Relaxed surfaces of ScInS3 (Cmc21)

Miller indices refer to the conventional cell with roughly a = 3.9 Å, b = 19.6 Å, c = 6.3 Å. A slab's termination, or an adsorbate's site, needn't be the most stable one. Unless it was free, the lattice is the bulk crystal's, which may come from another functional.

A (010) slab (4 In, 12 S and 4 Sc atoms), relaxed in r2SCAN:
20
Lattice="3.8835 0 0 0 6.3554 0 0 0 31.8952" pbc="T T F"
S 0 4.821 7.472
S 1.942 2.014 8.349
In 1.942 5.963 8.459
Sc 0 3.17 9.525
S 1.942 4.638 10.634
S 0 1.473 11.523
Sc 1.942 6.35 12.611
In 0 2.789 13.717
S 0 5.196 13.792
S 1.942 1.628 14.68
S 1.942 4.805 17.215
S 0 2.019 18.103
In 0 5.967 18.178
Sc 1.942 3.172 19.285
S 0 4.651 20.372
S 1.942 1.461 21.261
Sc 0 6.348 22.37
In 1.942 2.785 23.437
S 1.942 5.192 23.546
S 0 1.644 24.424
